Relaxed structures: P63/mmc BaAgP(10-10) on Pnma GeS(100)

2 cells of BaAgP(10-10) on 5 of GeS(100), with [1-210] along [001]; the film is strained by +1.6% and −1.7% in the plane and +0.2% along its normal. The learned potential PET-MAD placed the film on the substrate, for up to three pairs of terminations. DFT then relaxed up to 6 Å on each side of the interface, with the rest of the substrate held and the rest of the film rigid, and the same atoms of each slab alone.

The interface (24 Ag, 24 Ba, 50 Ge, 24 P and 50 S atoms), relaxed in r2SCAN+rVV10:
172
Lattice="0 4.4093 0 -18.0104 0 0 0 0 64" pbc="T T F"
Ge -15.31 2.646 7.109
Ge -11.707 2.646 7.109
Ge -8.105 2.646 7.109
Ge -4.503 2.646 7.109
Ge -0.901 2.646 7.109
S -17.108 4.247 7.419
S -13.505 4.247 7.419
S -9.903 4.247 7.419
S -6.301 4.247 7.419
S -2.699 4.247 7.419
S -15.305 2.056 9.45
S -11.703 2.056 9.45
S -8.101 2.056 9.45
S -4.499 2.056 9.45
S -0.897 2.056 9.45
Ge -17.107 0.457 9.752
Ge -13.505 0.457 9.752
Ge -9.902 0.457 9.752
Ge -6.3 0.457 9.752
Ge -2.698 0.457 9.752
Ge -15.309 3.83 12.473
Ge -11.707 3.83 12.473
Ge -8.105 3.83 12.473
Ge -4.503 3.83 12.473
Ge -0.901 3.83 12.473
S -17.11 2.235 12.768
S -13.508 2.235 12.768
S -9.906 2.235 12.768
S -6.304 2.235 12.768
S -2.702 2.235 12.768
S -15.309 0.03 14.838
S -11.707 0.03 14.838
S -8.105 0.03 14.838
S -4.503 0.03 14.838
S -0.901 0.03 14.838
Ge -17.11 1.626 15.134
Ge -13.508 1.626 15.134
Ge -9.906 1.626 15.134
Ge -6.304 1.626 15.134
Ge -2.702 1.626 15.134
Ge -15.309 2.784 17.733
Ge -11.707 2.784 17.733
Ge -8.105 2.784 17.733
Ge -4.503 2.784 17.733
Ge -0.901 2.784 17.733
S -17.11 4.379 18.028
S -13.508 4.379 18.028
S -9.906 4.379 18.028
S -6.304 4.379 18.028
S -2.702 4.379 18.028
S -15.309 2.174 20.098
S -11.707 2.174 20.098
S -8.105 2.174 20.098
S -4.503 2.174 20.098
S -0.901 2.174 20.098
Ge -17.11 0.579 20.393
Ge -13.508 0.579 20.393
Ge -9.906 0.579 20.393
Ge -6.304 0.579 20.393
Ge -2.702 0.579 20.393
Ge -15.309 3.83 22.992
Ge -11.707 3.83 22.992
Ge -8.105 3.83 22.992
Ge -4.503 3.83 22.992
Ge -0.901 3.83 22.992
S -17.11 2.235 23.287
S -13.508 2.235 23.287
S -9.906 2.235 23.287
S -6.304 2.235 23.287
S -2.702 2.235 23.287
S -15.309 0.03 25.357
S -11.707 0.03 25.357
S -8.105 0.03 25.357
S -4.503 0.03 25.357
S -0.901 0.03 25.357
Ge -17.11 1.626 25.652
Ge -13.508 1.626 25.652
Ge -9.906 1.626 25.652
Ge -6.304 1.626 25.652
Ge -2.702 1.626 25.652
Ge -11.7 2.714 28.228
Ge -4.501 2.716 28.236
Ge -15.318 2.718 28.366
Ge -8.099 2.664 28.445
Ge -0.885 2.721 28.355
S -13.508 4.295 28.535
S -2.693 4.301 28.519
S -17.105 4.344 28.665
S -9.891 4.275 28.702
S -6.31 4.28 28.705
S -11.717 2.023 30.586
S -4.488 2.038 30.598
S -8.1 2.063 30.82
S -15.331 2.155 30.763
S -0.871 2.16 30.754
Ge -13.561 0.488 30.948
Ge -2.641 0.502 30.936
Ge -17.109 0.533 30.999
Ge -9.937 0.454 31.05
Ge -6.265 0.46 31.048
Ag -12.439 3.279 32.828
Ag -3.621 3.264 32.842
P -12.494 1.079 34.009
P -3.563 1.07 34.014
Ba -14.825 3.279 35.1
Ba -1.229 3.274 35.1
Ba -10.208 3.308 35.161
Ba -5.85 3.305 35.166
P -17.032 1.079 36.398
P -8.03 1.091 36.432
Ag -12.532 1.081 36.518
Ag -3.522 1.081 36.521
Ag -17.032 3.285 37.737
P -12.529 3.284 37.751
Ag -8.029 3.292 37.768
P -3.525 3.284 37.752
Ba -14.782 1.082 39.046
Ba -10.279 1.081 39.046
Ba -5.777 1.082 39.046
Ba -1.273 1.081 39.046
P -17.033 3.287 40.339
Ag -12.53 3.287 40.343
P -8.028 3.287 40.339
Ag -3.525 3.287 40.343
Ag -17.033 1.083 41.64
P -12.532 1.081 41.644
Ag -8.028 1.083 41.64
P -3.527 1.081 41.644
Ba -14.782 3.287 42.937
Ba -10.279 3.285 42.937
Ba -5.777 3.287 42.937
Ba -1.273 3.285 42.937
P -17.033 1.082 44.229
Ag -12.53 1.082 44.233
P -8.028 1.082 44.229
Ag -3.525 1.082 44.233
Ag -17.033 3.288 45.531
P -12.532 3.285 45.535
Ag -8.028 3.288 45.531
P -3.527 3.285 45.535
Ba -14.782 1.082 46.827
Ba -10.279 1.081 46.827
Ba -5.777 1.082 46.827
Ba -1.273 1.081 46.827
P -17.033 3.287 48.119
Ag -12.53 3.287 48.124
P -8.028 3.287 48.119
Ag -3.525 3.287 48.124
Ag -17.033 1.083 49.421
P -12.532 1.081 49.425
Ag -8.028 1.083 49.421
P -3.527 1.081 49.425
Ba -14.782 3.287 50.717
Ba -10.279 3.285 50.718
Ba -5.777 3.287 50.717
Ba -1.273 3.285 50.718
P -17.032 1.084 52.034
Ag -12.526 1.084 51.999
P -8.027 1.084 52.034
Ag -3.521 1.084 51.999
Ag -17.037 3.288 53.303
Ag -8.032 3.288 53.303
P -12.528 3.29 53.365
P -3.523 3.29 53.365
Ba -14.747 1.083 54.575
Ba -10.309 1.08 54.576
Ba -5.742 1.083 54.575
Ba -1.304 1.08 54.576
P -17.026 3.296 55.866
P -8.021 3.296 55.866
Ag -17.03 1.091 56.862
Ag -8.025 1.091 56.862

The strained slab of P63/mmc BaAgP(10-10) alone (24 Ag, 24 Ba and 24 P atoms), relaxed in r2SCAN+rVV10:
72
Lattice="0 4.4093 0 -18.0104 0 0 0 0 38.4" pbc="T T F"
Ag -12.525 3.311 7.255
Ag -3.521 3.31 7.255
P -12.525 1.105 8.215
P -3.52 1.105 8.215
Ba -14.816 3.305 9.502
Ba -10.236 3.304 9.505
Ba -5.811 3.305 9.504
Ba -1.231 3.304 9.504
P -17.028 1.101 10.741
P -8.023 1.101 10.741
Ag -12.527 1.101 10.771
Ag -3.521 1.101 10.771
Ag -17.029 3.306 12.083
P -12.527 3.306 12.055
Ag -8.023 3.305 12.083
P -3.522 3.306 12.055
Ba -14.779 1.101 13.364
Ba -10.276 1.1 13.364
Ba -5.774 1.101 13.364
Ba -1.271 1.1 13.364
P -17.03 3.306 14.656
Ag -12.528 3.306 14.66
P -8.025 3.306 14.656
Ag -3.522 3.306 14.66
Ag -17.03 1.102 15.958
P -12.529 1.1 15.962
Ag -8.025 1.102 15.958
P -3.524 1.1 15.962
Ba -14.779 3.306 17.254
Ba -10.276 3.304 17.254
Ba -5.774 3.306 17.254
Ba -1.271 3.304 17.254
P -17.03 1.101 18.547
P -8.025 1.101 18.547
Ag -12.528 1.101 18.551
Ag -3.522 1.101 18.551
Ag -17.03 3.307 19.848
Ag -8.025 3.307 19.848
P -12.529 3.304 19.852
P -3.524 3.304 19.852
Ba -14.779 1.101 21.145
Ba -10.276 1.1 21.145
Ba -5.774 1.101 21.145
Ba -1.271 1.1 21.145
P -17.03 3.306 22.437
Ag -12.528 3.306 22.441
P -8.025 3.306 22.437
Ag -3.522 3.306 22.441
Ag -17.03 1.102 23.738
P -12.529 1.1 23.743
Ag -8.025 1.102 23.738
P -3.524 1.1 23.743
Ba -14.779 3.306 25.035
Ba -10.276 3.304 25.035
Ba -5.774 3.306 25.035
Ba -1.271 3.304 25.035
Ag -12.523 1.103 26.317
Ag -3.518 1.103 26.317
P -17.029 1.103 26.352
P -8.024 1.103 26.352
Ag -17.034 3.307 27.621
Ag -8.029 3.307 27.621
P -12.526 3.309 27.683
P -3.521 3.309 27.683
Ba -14.744 1.102 28.892
Ba -10.306 1.099 28.893
Ba -5.739 1.102 28.892
Ba -1.301 1.099 28.893
P -17.023 3.315 30.183
P -8.018 3.315 30.183
Ag -17.028 1.11 31.179
Ag -8.023 1.11 31.179
